Computed properties of Ba4CuAgIn2O8 (I4/mmm)

This crystal was derived from Ba2CuAuO4 (P4/mmm; itself a constructed crystal) by replacing 50% of the Cu by Ag in an ordered pattern, then replacing Au by In.

Structure relaxed by r2SCAN in the program VASP. Relaxed separately: PBEsol (VASP) and the machine-learned potential MACE-MPA-0.

Computing times, on virtual CPUs of a shared Intel Xeon server
Method | k-points | One run
r2SCAN (VASP) | 6×6×6 | not given
r2SCAN (GPAW) | 6×6×6 | 38 min on 8 CPUs
PBEsol (VASP) | 6×6×6 | not given
HSE06 (VASP) | 3×3×3 | not given
MACE-MPA-0 | n/a | under 1 s on 1 CPU
PBEsol+DMFT (w2dynamics) | 6×6×6 | not given
One run is the wall time to compute the 16-atom cell from scratch, at fixed geometry with those k-points, plus any analysis of its bands, orbitals and charges, which differs between methods. DMFT's k-points and times are for primitive cells, which can have fewer atoms, and one run covers its bands and all the iterations of its loop.

A machine-learned potential finds that this structure, once disturbed, distorts and gains at least 97 meV per atom. The density of states is a broadened average over interpolated bands, and can be 20% or more from the value at the Fermi level itself.

Formation energy (eV/atom): r2SCAN gives −1.786, PBEsol gives −1.657, MACE-MPA-0 gives −1.720
Volume per atom (Å³): r2SCAN gives 19.07, PBEsol gives 18.55, MACE-MPA-0 gives 20.49
Density of states within 0.4 eV of E_F (states/eV per atom): r2SCAN gives 0.33, PBEsol gives 0.34

It has no band gap in r2SCAN. Dynamical mean-field theory (PBEsol+DMFT in w2dynamics; U = 9.4 eV and J = 0.98 eV on Cu d; a static U of 8 eV on O p) describes the paramagnet at 600 K. Such results depend on U and J, and some true Mott insulators stay metals. The paramagnet is a Fermi liquid. It has a mass enhancement of 1.0 and no large unscreened d moment.

At 0 K, MACE-MPA-0 finds it unstable, with imaginary vibration at the zone centre (down to 50i cm⁻¹).

Tetragonal, I4/mmm (No. 139), with a = 5.636 Å, c = 19.215 Å
O 8h (0.264, 0.264, 0), 4e (0, 0, 0.1441), 4e (0, 0, 0.3537)
Ag 2a (0, 0, 0)
Cu 2b (0, 0, 1/2)
Ba 8g (0, 1/2, 0.0980)
In 4e (0, 0, 0.2492)